Relaxed structures from a DFT study of interstitial N at the Σ11 (113)[1-10] symmetric tilt grain boundary in L12 Al3Sc

They can include metastable forms and reference structures, such as a clean host or a free molecule. Learned potentials proposed many of the starting structures, and made any amorphous part.

A slab (Al132NSc44), relaxed in r2SCAN with the first 24 atoms held:
177
Lattice="11.5587 0 0 -2.8897 9.5839 0 0 0 39.16" pbc="T T F"
Sc -1.445 7.403 18.724
Sc 4.334 7.403 18.724
Al -0.007 2.579 18.839
Al 2.896 2.579 18.839
Al 5.773 2.579 18.839
Al 8.675 2.579 18.839
Al 1.444 7.412 18.81
Al 7.224 7.412 18.81
Al 4.334 4.71 20.189
Al 10.114 4.71 20.189
Sc 1.444 4.84 20.193
Sc 7.224 4.84 20.193
Al 0.034 9.574 20.193
Al 2.855 9.574 20.193
Al 5.814 9.574 20.193
Al 8.635 9.574 20.193
Al -0.008 2.581 21.546
Al 2.897 2.581 21.546
Al 5.772 2.581 21.546
Al 8.677 2.581 21.546
Al 1.444 7.412 21.581
Al 7.224 7.412 21.581
Sc -1.445 7.401 21.663
Sc 4.334 7.401 21.663
Sc 1.459 4.709 6.482
Sc 7.206 4.752 6.489
Al 4.333 4.87 6.536
Al -1.446 4.971 6.519
Al 5.785 0.037 6.609
Al 8.67 0.052 6.617
Al 0.106 9.493 6.575
Al 8.565 9.514 6.577
N 4.34 8.378 6.896
Al 1.448 2.073 7.539
Al 2.959 6.983 7.54
Al 5.709 6.991 7.538
Al 0.047 6.986 7.574
Al 8.626 6.999 7.576
Sc 4.351 2.178 7.667
Al 7.222 2.166 7.689
Sc 10.099 2.225 7.651
Al 2.902 4.333 8.93
Al 5.76 4.344 8.931
Al 0.009 4.375 8.91
Al 8.663 4.383 8.915
Sc -1.443 9.109 8.971
Al 1.44 9.147 9.001
Al 7.23 9.158 9
Sc 4.335 9.14 9.094
Al 0.012 1.756 10.147
Al -1.444 6.52 10.116
Al 4.334 6.5 10.129
Al 2.874 1.749 10.153
Al 5.775 1.757 10.189
Al 8.679 1.761 10.183
Sc 1.473 6.529 10.175
Sc 7.197 6.527 10.174
Al 1.446 3.924 11.416
Sc 4.331 3.925 11.423
Al 7.224 3.928 11.425
Sc 10.118 3.937 11.402
Al -0.007 8.693 11.424
Al 8.672 8.698 11.422
Al 2.887 8.699 11.467
Al 5.788 8.703 11.465
Sc 1.443 1.314 12.643
Sc 7.226 1.317 12.649
Al 10.118 1.315 12.649
Al 4.33 1.312 12.653
Al -0.006 6.101 12.653
Al 2.888 6.099 12.661
Al 5.781 6.098 12.66
Al 8.675 6.101 12.653
Al -0.004 3.494 13.888
Al 2.892 3.491 13.893
Al 5.777 3.493 13.895
Al 8.674 3.496 13.89
Al -1.445 8.277 13.888
Sc 1.439 8.283 13.892
Al 4.335 8.282 13.903
Sc 7.23 8.283 13.892
Al 0.001 0.884 15.118
Al 2.887 0.883 15.12
Al 5.781 0.882 15.124
Al 8.668 0.882 15.123
Al 1.444 5.668 15.139
Al 7.225 5.668 15.139
Sc -1.444 5.663 15.16
Sc 4.334 5.661 15.161
Al 0.002 7.849 16.343
Al 2.887 7.849 16.344
Al 5.781 7.85 16.344
Al 8.666 7.849 16.343
Sc 1.444 3.053 16.355
Al 4.335 3.052 16.385
Sc 7.225 3.054 16.357
Al 10.114 3.053 16.384
Sc 4.333 0.418 17.578
Sc 10.114 0.419 17.576
Al 1.444 0.471 17.635
Al 7.224 0.471 17.634
Al 0.009 5.195 17.64
Al 2.881 5.194 17.641
Al 5.788 5.195 17.641
Al 8.66 5.196 17.641
Al 0.01 5.197 22.746
Al 2.879 5.197 22.745
Al 5.789 5.197 22.746
Al 8.659 5.197 22.745
Sc 4.334 0.419 22.806
Sc 10.114 0.42 22.806
Al 1.445 0.47 22.754
Al 7.224 0.47 22.754
Sc 1.445 3.051 24.02
Al 4.335 3.053 24.006
Sc 7.224 3.051 24.02
Al 10.114 3.053 24.007
Al 8.667 7.854 24.05
Al 0.001 7.854 24.05
Al 2.888 7.854 24.05
Al 5.78 7.854 24.05
Sc -1.445 5.668 25.231
Al 1.445 5.673 25.229
Sc 4.334 5.668 25.231
Al 7.224 5.673 25.228
Al 0.004 0.879 25.263
Al 2.886 0.88 25.263
Al 5.783 0.879 25.263
Al 8.665 0.88 25.263
Al 0.005 3.493 26.49
Al 2.885 3.493 26.49
Al 5.784 3.493 26.489
Al 8.664 3.493 26.49
Al -1.445 8.278 26.522
Sc 1.445 8.29 26.511
Al 4.334 8.278 26.522
Sc 7.224 8.29 26.511
Sc 1.445 1.318 27.739
Al 4.334 1.319 27.719
Sc 7.224 1.318 27.739
Al 10.114 1.319 27.719
Al 0.007 6.089 27.718
Al 2.883 6.089 27.717
Al 5.787 6.089 27.717
Al 8.662 6.089 27.717
Sc 4.334 3.908 28.937
Sc 10.113 3.908 28.937
Al 1.444 3.902 29.03
Al 7.224 3.902 29.03
Al 0.012 8.73 29.002
Al 2.877 8.73 29.003
Al 5.792 8.73 29.002
Al 8.656 8.73 29.003
Al -0.001 1.753 30.217
Al 2.889 1.753 30.219
Al 5.779 1.753 30.217
Al 8.668 1.753 30.219
Al -1.445 6.541 30.157
Sc 1.445 6.509 30.167
Al 4.334 6.54 30.157
Sc 7.224 6.509 30.167
Al -0.025 4.38 31.531
Al 2.914 4.38 31.531
Al 5.754 4.38 31.531
Al 8.693 4.38 31.53
Sc -1.445 9.215 31.492
Sc 4.334 9.215 31.492
Al 1.444 9.074 31.6
Al 7.224 9.074 31.6
Al 1.445 2.37 32.603
Al 7.224 2.37 32.603
Al -0.083 6.944 32.562
Al 2.972 6.943 32.56
Al 5.695 6.943 32.562
Al 8.752 6.942 32.561
Sc 4.334 2.116 32.659
Sc 10.113 2.116 32.659

A slab (Al132NSc44), relaxed in r2SCAN with the first 24 atoms held:
177
Lattice="11.5587 0 0 -2.8897 9.5839 0 0 0 39.16" pbc="T T F"
Sc -1.445 7.403 18.724
Sc 4.334 7.403 18.724
Al -0.007 2.579 18.839
Al 2.896 2.579 18.839
Al 5.773 2.579 18.839
Al 8.675 2.579 18.839
Al 1.444 7.412 18.81
Al 7.224 7.412 18.81
Al 4.334 4.71 20.189
Al 10.114 4.71 20.189
Sc 1.444 4.84 20.193
Sc 7.224 4.84 20.193
Al 0.034 9.574 20.193
Al 2.855 9.574 20.193
Al 5.814 9.574 20.193
Al 8.635 9.574 20.193
Al -0.008 2.581 21.546
Al 2.897 2.581 21.546
Al 5.772 2.581 21.546
Al 8.677 2.581 21.546
Al 1.444 7.412 21.581
Al 7.224 7.412 21.581
Sc -1.445 7.401 21.663
Sc 4.334 7.401 21.663
Sc 1.446 4.728 6.496
Sc 7.226 4.728 6.496
Al -1.443 4.983 6.55
Al 4.336 4.983 6.55
Al 0.082 9.555 6.59
Al 2.809 9.557 6.589
Al 5.862 9.555 6.59
Al 8.589 9.557 6.589
Al 1.446 2.104 7.559
Al 7.225 2.104 7.559
Al 0.027 6.992 7.623
Al 2.866 6.991 7.622
Al 5.806 6.991 7.623
Al 8.645 6.991 7.622
Sc 4.336 2.244 7.659
Sc 10.115 2.244 7.658
Al 0 4.364 8.935
Al 2.891 4.364 8.937
Al 5.779 4.364 8.935
Al 8.671 4.364 8.937
Sc -1.444 9.121 8.988
Sc 4.336 9.121 8.987
Al 1.446 9.154 8.992
Al 7.225 9.154 8.992
Al 2.878 1.758 10.149
Al 8.658 1.758 10.149
Al -1.444 6.513 10.122
Al 4.336 6.513 10.123
Al 0.013 1.759 10.15
Al 5.793 1.759 10.15
Sc 1.446 6.519 10.216
Sc 7.225 6.519 10.216
Al 1.446 3.928 11.432
Sc 4.336 3.928 11.42
Al 7.225 3.928 11.433
Sc 10.115 3.928 11.42
Al -0.004 8.705 11.428
Al 2.897 8.705 11.428
Al 5.775 8.705 11.428
Al 8.677 8.705 11.428
Sc 1.446 1.318 12.644
Al 4.335 1.313 12.64
Sc 7.225 1.318 12.644
Al 10.115 1.313 12.64
Al -0.005 6.099 12.665
Al 2.897 6.099 12.666
Al 5.774 6.099 12.665
Al 8.676 6.099 12.666
Al -0.003 3.491 13.894
Al 2.894 3.491 13.894
Al 5.776 3.491 13.894
Al 8.673 3.491 13.894
Al -1.444 8.283 13.895
Sc 1.445 8.287 13.885
Al 4.335 8.283 13.895
Sc 7.224 8.287 13.885
Al 0.002 0.883 15.119
Al 2.887 0.883 15.119
Al 5.781 0.883 15.119
Al 8.667 0.882 15.119
Al 1.445 5.669 15.14
Al 7.225 5.669 15.141
Sc -1.444 5.663 15.162
Sc 4.335 5.663 15.162
Al 2.887 7.85 16.342
Al 0.003 7.85 16.343
Al 5.782 7.85 16.343
Al 8.666 7.85 16.343
Sc 1.445 3.052 16.358
Al 4.335 3.052 16.385
Sc 7.224 3.052 16.358
Al 10.114 3.052 16.385
Sc 4.334 0.419 17.575
Sc 10.113 0.419 17.575
Al 1.445 0.47 17.634
Al 7.224 0.47 17.634
Al 0.01 5.196 17.64
Al 2.88 5.197 17.641
Al 5.789 5.196 17.64
Al 8.659 5.196 17.641
Al 0.009 5.197 22.749
Al 2.879 5.197 22.743
Al 5.79 5.198 22.744
Al 8.659 5.199 22.749
Sc 4.333 0.419 22.807
Sc 10.115 0.421 22.809
Al 1.444 0.469 22.753
Al 7.225 0.47 22.755
Sc 1.444 3.049 24.022
Al 4.335 3.054 24.001
Sc 7.224 3.053 24.02
Al 10.114 3.053 24.012
Al 2.89 7.856 24.045
Al 5.781 7.858 24.049
Al -0.001 7.855 24.05
Al 8.666 7.855 24.052
Sc -1.445 5.674 25.244
Al 1.444 5.674 25.222
Sc 4.337 5.671 25.228
Al 7.229 5.675 25.23
Al 0.003 0.877 25.268
Al 2.886 0.878 25.265
Al 5.788 0.877 25.258
Al 8.669 0.885 25.265
Al -0.002 3.492 26.495
Al 2.884 3.498 26.48
Al 5.789 3.496 26.486
Al 8.667 3.494 26.495
Al -1.445 8.283 26.539
Sc 1.444 8.292 26.499
Al 4.338 8.289 26.51
Sc 7.226 8.296 26.516
Sc 1.438 1.324 27.726
Al 4.33 1.316 27.733
Sc 7.229 1.323 27.739
Al 10.118 1.317 27.739
Al 0.003 6.087 27.72
Al 2.885 6.102 27.696
Al 5.796 6.098 27.709
Al 8.666 6.093 27.73
Sc 4.343 3.93 28.902
Al 1.448 3.897 29.024
Al 7.224 3.908 29.032
Sc 10.115 3.898 28.968
Al -0.017 8.734 29.036
Al 2.87 8.746 28.987
Al 5.812 8.75 29.009
Al 8.686 8.75 29.083
Sc 1.455 6.494 30.125
Al -1.447 6.592 30.147
Al 4.337 6.558 30.13
Al 2.894 1.764 30.166
Al 5.754 1.767 30.247
Al 8.647 1.761 30.226
Sc 7.21 6.516 30.166
Al 0.024 1.731 30.274
Al 2.977 4.426 31.455
Al 5.734 4.359 31.534
Al 8.606 4.388 31.542
Al 1.49 9.078 31.463
Sc 4.358 9.217 31.478
Al -0.168 4.502 31.557
Al 7.271 9.087 31.645
Sc -1.308 9.565 32.163
Al 5.677 6.936 32.536
Al 2.951 6.982 32.54
Al 8.819 6.973 32.524
Al 7.171 2.346 32.627
Al 1.368 2.727 32.646
Al -0.012 7.007 32.55
Sc 10.032 2.17 32.652
Sc 4.072 1.998 32.803
N 2.288 1.358 33.434

A slab (Al132NSc44), relaxed in r2SCAN with the first 24 atoms held:
177
Lattice="11.5587 0 0 -2.8897 9.5839 0 0 0 39.16" pbc="T T F"
Sc -1.445 7.403 18.724
Sc 4.334 7.403 18.724
Al -0.007 2.579 18.839
Al 2.896 2.579 18.839
Al 5.773 2.579 18.839
Al 8.675 2.579 18.839
Al 1.444 7.412 18.81
Al 7.224 7.412 18.81
Al 4.334 4.71 20.189
Al 10.114 4.71 20.189
Sc 1.444 4.84 20.193
Sc 7.224 4.84 20.193
Al 0.034 9.574 20.193
Al 2.855 9.574 20.193
Al 5.814 9.574 20.193
Al 8.635 9.574 20.193
Al -0.008 2.581 21.546
Al 2.897 2.581 21.546
Al 5.772 2.581 21.546
Al 8.677 2.581 21.546
Al 1.444 7.412 21.581
Al 7.224 7.412 21.581
Sc -1.445 7.401 21.663
Sc 4.334 7.401 21.663
Sc 1.446 4.729 6.496
Sc 7.225 4.729 6.496
Al -1.443 4.983 6.55
Al 4.336 4.984 6.55
Al 0.082 9.556 6.59
Al 2.809 9.557 6.589
Al 5.861 9.556 6.59
Al 8.589 9.557 6.59
Al 1.446 2.104 7.559
Al 7.225 2.104 7.559
Al 0.027 6.992 7.623
Al 2.866 6.992 7.622
Al 5.806 6.992 7.623
Al 8.645 6.992 7.622
Sc 4.336 2.245 7.659
Sc 10.115 2.245 7.659
Al 0 4.364 8.936
Al 2.891 4.365 8.937
Al 5.779 4.364 8.936
Al 8.671 4.365 8.937
Sc -1.444 9.122 8.988
Sc 4.335 9.122 8.988
Al 1.446 9.154 8.992
Al 7.225 9.155 8.992
Al 2.878 1.759 10.149
Al 8.658 1.759 10.149
Al -1.444 6.513 10.123
Al 4.335 6.513 10.123
Al 0.013 1.759 10.151
Al 5.792 1.759 10.15
Sc 1.446 6.52 10.216
Sc 7.225 6.52 10.216
Al 1.446 3.928 11.433
Sc 4.335 3.929 11.42
Al 7.225 3.928 11.433
Sc 10.115 3.929 11.42
Al -0.005 8.705 11.429
Al 2.897 8.706 11.428
Al 5.775 8.705 11.429
Al 8.676 8.705 11.428
Sc 1.445 1.319 12.644
Al 4.335 1.313 12.64
Sc 7.225 1.319 12.645
Al 10.115 1.313 12.64
Al -0.005 6.099 12.666
Al 2.896 6.099 12.666
Al 5.774 6.099 12.666
Al 8.676 6.099 12.666
Al -0.003 3.491 13.894
Al 2.894 3.491 13.894
Al 5.776 3.492 13.894
Al 8.673 3.491 13.894
Al -1.444 8.283 13.896
Sc 1.445 8.288 13.885
Al 4.335 8.283 13.896
Sc 7.224 8.287 13.885
Al 0.002 0.883 15.119
Al 2.887 0.883 15.119
Al 5.781 0.883 15.119
Al 8.667 0.883 15.12
Al 1.445 5.67 15.141
Al 7.224 5.67 15.141
Sc -1.444 5.663 15.162
Sc 4.335 5.663 15.163
Al 0.002 7.85 16.343
Al 2.887 7.85 16.342
Al 5.782 7.85 16.343
Al 8.666 7.85 16.343
Sc 1.445 3.052 16.358
Al 4.335 3.052 16.384
Sc 7.224 3.053 16.358
Al 10.114 3.052 16.386
Sc 4.334 0.419 17.575
Sc 10.113 0.419 17.575
Al 1.445 0.47 17.633
Al 7.224 0.47 17.633
Al 0.009 5.196 17.64
Al 2.88 5.197 17.641
Al 5.789 5.196 17.64
Al 8.659 5.197 17.641
Al 0.012 5.197 22.747
Al 2.88 5.198 22.749
Al 5.786 5.197 22.746
Al 8.66 5.197 22.743
Sc 4.334 0.421 22.808
Sc 10.114 0.419 22.804
Al 1.445 0.471 22.756
Al 7.224 0.47 22.751
Sc 1.451 3.053 24.031
Al 4.338 3.054 24.009
Sc 7.225 3.052 24.019
Al 10.118 3.052 24.005
Al 0.001 7.855 24.048
Al 2.887 7.853 24.048
Al 5.775 7.854 24.047
Al 8.667 7.853 24.046
Sc -1.443 5.668 25.228
Al 1.443 5.675 25.236
Sc 4.327 5.668 25.238
Al 7.22 5.674 25.224
Al 0.006 0.879 25.262
Al 2.888 0.88 25.271
Al 5.783 0.884 25.261
Al 8.666 0.881 25.254
Al 0.009 3.494 26.488
Al 2.887 3.495 26.516
Al 5.783 3.499 26.494
Al 8.669 3.492 26.477
Al -1.447 8.28 26.512
Sc 1.447 8.293 26.508
Al 4.329 8.283 26.518
Sc 7.214 8.29 26.497
Al 4.35 1.315 27.734
Sc 7.23 1.326 27.729
Al 10.116 1.315 27.706
Al 0.011 6.091 27.721
Al 2.876 6.106 27.742
Al 5.775 6.099 27.714
Al 8.658 6.089 27.701
Sc 1.452 1.318 27.77
Sc 10.121 3.893 28.918
Sc 4.334 3.929 28.966
Al 7.23 3.92 29.009
Al -0.001 8.709 28.96
Al 5.773 8.741 28.997
Al 8.636 8.714 28.958
Al 2.862 8.762 29.005
Al 1.443 3.92 29.053
Al -1.48 6.502 30.136
Sc 7.212 6.529 30.139
Al -0.001 1.744 30.201
Al 2.931 1.753 30.222
Al 5.823 1.797 30.202
Al 8.677 1.762 30.223
Sc 1.411 6.542 30.224
Al 4.324 6.573 30.187
Sc -1.477 9.15 31.43
Al -0.007 4.342 31.462
Al 5.829 4.433 31.505
Al 8.738 4.395 31.507
Sc 4.31 9.246 31.513
Al 2.9 4.422 31.577
Al 1.424 9.095 31.622
Al 7.195 9.087 31.554
N 2.977 0.907 32.037
Al 7.315 2.406 32.603
Al -0.231 6.781 32.575
Al 8.625 6.938 32.615
Al 2.991 6.979 32.619
Al 5.738 6.978 32.616
Sc 10.191 2.102 32.659
Sc 4.432 2.221 32.669
Al 1.517 2.255 32.654
